Relaxed structures: P4/mmm MnAl(001) on F-43m ZnSe(100)

4 cells of MnAl(001) on 2 of ZnSe(100), with [010] along [001]; the film is strained by +1.1% and +1.1% in the plane and −1.3% along its normal. The learned potential PET-MAD placed the film on the substrate, for up to three pairs of terminations. DFT then relaxed up to 6 Å on each side of the interface, with the rest of the substrate held and the rest of the film rigid, and the same atoms of each slab alone.

The interface (16 Al, 16 Mn, 14 Se and 14 Zn atoms), relaxed in r2SCAN+rVV10:
60
Lattice="3.9914 3.9914 0 -3.9914 3.9914 0 0 0 46.08" pbc="T T F"
Se -0.01 1.993 6.519
Zn -0.003 0.492 8.245
Zn 0 3.499 8.241
Se -1.997 3.993 9.562
Se 1.991 3.994 9.565
Zn -1.974 5.989 10.992
Zn 1.976 5.99 10.994
Se 0 1.996 12.399
Se 0 5.987 12.399
Zn 0 0 13.81
Zn 0 3.991 13.81
Se -1.996 3.991 15.221
Se 1.996 3.991 15.221
Zn -1.996 1.996 16.632
Zn 1.996 1.996 16.632
Se 0 1.996 18.043
Se 0 5.987 18.043
Zn 0 0 19.455
Zn 0 3.991 19.455
Se -1.996 3.941 20.836
Se 1.996 3.997 20.893
Zn -1.992 5.915 22.213
Zn -1.995 2.019 22.337
Se 0.07 2.008 23.693
Se -0.065 6.007 23.697
Zn 0.482 4.087 25.173
Zn 3.507 4.088 25.174
Se -1.997 3.154 26.034
Mn 1.995 4.971 27.323
Mn -0.008 3.09 27.565
Mn -1.997 5.08 27.579
Mn 0.006 7.083 27.566
Al -0.031 1.083 29.269
Al -1.997 3.059 29.331
Al 1.995 3.09 29.257
Al 0.029 5.075 29.266
Mn 0.003 3.079 31.026
Mn -1.995 5.075 31.031
Mn -0.005 7.067 31.026
Mn 1.994 5.062 31.064
Al -0.001 1.077 32.788
Al -1.997 3.072 32.788
Al 1.995 3.072 32.788
Al -0.001 5.068 32.788
Mn -0.001 3.072 34.526
Mn -1.997 5.068 34.526
Mn 1.995 5.068 34.526
Mn -0.001 7.064 34.526
Al -0.001 1.077 36.264
Al -1.997 3.072 36.264
Al 1.995 3.072 36.264
Al -0.001 5.068 36.264
Mn -0.001 3.072 38.002
Mn -1.997 5.068 38.002
Mn 1.995 5.068 38.002
Mn -0.001 7.064 38.002
Al -0.001 1.077 39.74
Al -1.997 3.072 39.74
Al 1.995 3.072 39.74
Al -0.001 5.068 39.74

The strained slab of P4/mmm MnAl(001) alone (16 Al and 16 Mn atoms), relaxed in r2SCAN+rVV10:
32
Lattice="3.9914 3.9914 0 -3.9914 3.9914 0 0 0 25.6" pbc="T T F"
Mn 0.003 2.835 6.717
Mn -1.993 4.831 6.717
Mn 1.999 4.831 6.717
Mn 0.003 6.826 6.717
Al 0.003 0.839 8.455
Al -1.993 2.835 8.455
Al 1.999 2.835 8.455
Al 0.003 4.831 8.455
Mn 0.003 2.835 10.193
Mn -1.993 4.831 10.193
Mn 1.999 4.831 10.193
Mn 0.003 6.826 10.193
Al 0.003 0.839 11.931
Al -1.993 2.835 11.931
Al 1.999 2.835 11.931
Al 0.003 4.831 11.931
Mn 0.003 2.835 13.669
Mn -1.993 4.831 13.669
Mn 1.999 4.831 13.669
Mn 0.003 6.826 13.669
Al 0.003 0.839 15.407
Al -1.993 2.835 15.407
Al 1.999 2.835 15.407
Al 0.003 4.831 15.407
Mn 0.003 2.835 17.145
Mn -1.993 4.831 17.145
Mn 1.999 4.831 17.145
Mn 0.003 6.826 17.145
Al 0.003 0.839 18.883
Al -1.993 2.835 18.883
Al 1.999 2.835 18.883
Al 0.003 4.831 18.883

The interface (16 Al, 16 Mn, 14 Se and 14 Zn atoms), relaxed in r2SCAN+rVV10:
60
Lattice="3.9914 3.9914 0 -3.9914 3.9914 0 0 0 44.8" pbc="T T F"
Zn 1.99 2.002 6.513
Se -0.246 1.996 6.637
Se 0.238 5.988 6.632
Zn -0.005 3.993 8.1
Zn 3.988 3.991 8.099
Se -2 4.002 9.528
Se 1.991 3.98 9.528
Zn -1.996 1.996 10.94
Zn 1.996 1.996 10.94
Se 0 1.996 12.351
Se 0 5.987 12.351
Zn 0 0 13.762
Zn 0 3.991 13.762
Se -1.996 3.991 15.174
Se 1.996 3.991 15.174
Zn -1.996 1.996 16.585
Zn 1.996 1.996 16.585
Se 0 1.996 17.996
Se 0 5.987 17.996
Zn -3.991 3.991 19.413
Zn -0.001 3.991 19.39
Se -1.979 3.991 20.808
Se 1.979 3.991 20.806
Zn -1.993 1.993 22.221
Zn -1.992 5.989 22.222
Se 0.003 1.768 23.634
Se 0.003 6.213 23.635
Zn -0.039 3.99 24.568
Mn -0.034 2.039 26.232
Mn -0.033 5.938 26.233
Mn -2.065 3.988 26.295
Mn 1.999 3.988 26.296
Al 1.963 1.992 28.008
Al -0.034 3.988 28.032
Al 3.958 3.988 28.01
Al 1.963 5.984 28.007
Mn -0.033 1.994 29.767
Mn -2.035 3.987 29.776
Mn 1.969 3.988 29.775
Mn -0.032 5.981 29.767
Al 1.963 1.992 31.508
Al -0.033 3.988 31.508
Al 3.959 3.988 31.508
Al 1.963 5.983 31.508
Mn -0.033 1.992 33.245
Mn -2.028 3.988 33.245
Mn 1.963 3.988 33.245
Mn -0.033 5.983 33.245
Al 1.963 1.992 34.983
Al -0.033 3.988 34.983
Al 3.959 3.988 34.983
Al 1.963 5.983 34.983
Mn -0.033 1.992 36.721
Mn -2.028 3.988 36.721
Mn 1.963 3.988 36.721
Mn -0.033 5.983 36.721
Al 1.963 1.992 38.459
Al -0.033 3.988 38.459
Al 3.959 3.988 38.459
Al 1.963 5.983 38.459

The interface (16 Al, 16 Mn, 14 Se and 14 Zn atoms), relaxed in r2SCAN+rVV10:
60
Lattice="3.9914 3.9914 0 -3.9914 3.9914 0 0 0 46.08" pbc="T T F"
Zn 1.99 2.002 7.13
Se 0.238 5.988 7.248
Se -0.246 1.996 7.253
Zn -0.005 3.993 8.716
Zn 3.988 3.991 8.715
Se -2 4.002 10.145
Se 1.991 3.98 10.144
Zn -1.996 1.996 11.556
Zn 1.996 1.996 11.556
Se 0 1.996 12.967
Se 0 5.987 12.967
Zn 0 0 14.379
Zn 0 3.991 14.379
Se -1.996 3.991 15.79
Se 1.996 3.991 15.79
Zn -1.996 1.996 17.201
Zn 1.996 1.996 17.201
Se 0 1.996 18.612
Se 0 5.987 18.612
Zn 0 3.991 20.013
Zn 3.99 3.991 20.035
Se -1.981 3.99 21.436
Se 1.98 3.99 21.438
Zn 1.993 1.993 22.86
Zn 1.988 5.987 22.86
Se -0.005 1.774 24.249
Se -0.004 6.204 24.253
Zn 0.041 3.99 25.212
Al 0.018 1.938 26.868
Al 2.003 3.982 26.928
Al 0.018 6.027 26.886
Al -1.964 3.982 26.954
Mn -3.983 3.988 28.535
Mn -1.973 1.978 28.553
Mn 0.025 3.976 28.585
Mn -1.985 5.986 28.553
Al 0.017 1.977 30.306
Al -1.986 3.982 30.287
Al 2.02 3.982 30.3
Al 0.017 5.987 30.298
Mn -1.979 1.986 32.042
Mn -3.975 3.982 32.042
Mn 0.017 3.982 32.042
Mn -1.979 5.977 32.042
Al 0.017 1.986 33.78
Al -1.979 3.982 33.78
Al 2.012 3.982 33.78
Al 0.017 5.977 33.78
Mn -1.979 1.986 35.518
Mn -3.975 3.982 35.518
Mn 0.017 3.982 35.518
Mn -1.979 5.977 35.518
Al 0.017 1.986 37.256
Al -1.979 3.982 37.256
Al 2.012 3.982 37.256
Al 0.017 5.977 37.256
Mn -1.979 1.986 38.994
Mn -3.975 3.982 38.994
Mn 0.017 3.982 38.994
Mn -1.979 5.977 38.994

The strained slab of P4/mmm MnAl(001) alone (16 Al and 16 Mn atoms), relaxed in r2SCAN+rVV10:
32
Lattice="3.9914 3.9914 0 -3.9914 3.9914 0 0 0 25.6" pbc="T T F"
Al 0.011 1.983 6.743
Al -1.985 3.979 6.743
Al 2.007 3.979 6.743
Al 0.011 5.974 6.743
Mn 0.011 3.979 8.433
Mn -1.985 5.974 8.433
Mn 2.007 5.974 8.433
Mn 0.011 7.97 8.433
Al 0.011 1.983 10.188
Al -1.985 3.979 10.188
Al 2.007 3.979 10.188
Al 0.011 5.974 10.188
Mn 0.011 3.978 11.931
Mn -1.985 5.974 11.931
Mn 2.007 5.974 11.931
Mn 0.011 7.97 11.931
Al 0.011 1.983 13.669
Al -1.985 3.979 13.669
Al 2.007 3.979 13.669
Al 0.011 5.974 13.669
Mn 0.011 3.978 15.407
Mn -1.985 5.974 15.407
Mn 2.007 5.974 15.407
Mn 0.011 7.97 15.407
Al 0.011 1.983 17.145
Al -1.985 3.979 17.145
Al 2.007 3.979 17.145
Al 0.011 5.974 17.145
Mn 0.011 3.978 18.883
Mn -1.985 5.974 18.883
Mn 2.007 5.974 18.883
Mn 0.011 7.97 18.883
